Relaxed surfaces of TeK5 (Pmmn)

Miller indices refer to the conventional cell with roughly a = 5.0 Å, b = 18.8 Å, c = 8.1 Å. A slab's termination, or an adsorbate's site, needn't be the most stable one. Unless it was free, the lattice is the bulk crystal's, which may come from another functional.

A (001) slab (20 K and 4 Te atoms, net moment 0.2 μB), relaxed in r2SCAN:
24
Lattice="4.9202 0 0 0 18.1798 0 0 0 31.3584" pbc="T T F"
K 1.23 4.545 7.8
K 3.69 1.169 8.726
K 3.69 7.92 8.726
Te 3.69 4.545 10.152
K 3.69 11.641 11.067
K 3.69 15.629 11.067
K 1.23 2.606 11.907
K 1.23 6.484 11.907
Te 1.23 13.635 12.601
K 1.23 10.305 14.253
K 1.23 16.965 14.253
K 3.69 13.635 15.059
K 1.23 4.545 16.299
K 3.69 1.215 17.106
K 3.69 7.875 17.106
Te 3.69 4.545 18.757
K 3.69 11.696 19.451
K 3.69 15.574 19.451
K 1.23 2.551 20.292
K 1.23 6.539 20.292
Te 1.23 13.635 21.206
K 1.23 10.259 22.633
K 1.23 17.01 22.633
K 3.69 13.635 23.559

A (012) slab (30 K and 6 Te atoms, net moment 1.5 μB), relaxed in r2SCAN with the first 16 atoms held:
36
Lattice="4.9202 0 0 0 37.3362 0 0 0 28.8796" pbc="T T F"
K 3.69 26.649 12.017
K 1.23 2.66 12.25
K 3.69 34.677 12.499
K 1.23 10.687 12.732
K 3.69 14.109 12.838
K 3.69 30.924 13.375
K 3.69 20.205 13.52
Te 3.69 23.773 14.252
Te 1.23 33.195 14.628
K 1.23 36.763 15.36
K 1.23 26.044 15.505
K 1.23 5.523 16.042
K 3.69 8.945 16.148
K 1.23 22.292 16.381
K 3.69 16.972 16.63
K 1.23 30.319 16.863
K 1.23 3.697 7.795
K 3.69 7.193 8.008
K 3.69 15.446 8.677
K 3.69 11.423 9.294
K 3.69 0.561 9.492
Te 3.69 4.153 10.087
Te 1.23 13.708 10.352
K 1.23 6.419 11.419
K 1.23 17.234 11.635
K 1.23 23.15 11.903
K 3.69 33.819 16.976
K 3.69 2.398 17.245
K 3.69 13.213 17.461
Te 3.69 5.924 18.528
Te 1.23 15.479 18.793
K 1.23 19.071 19.388
K 1.23 8.209 19.585
K 1.23 4.186 20.203
K 1.23 12.439 20.872
K 3.69 15.935 21.085
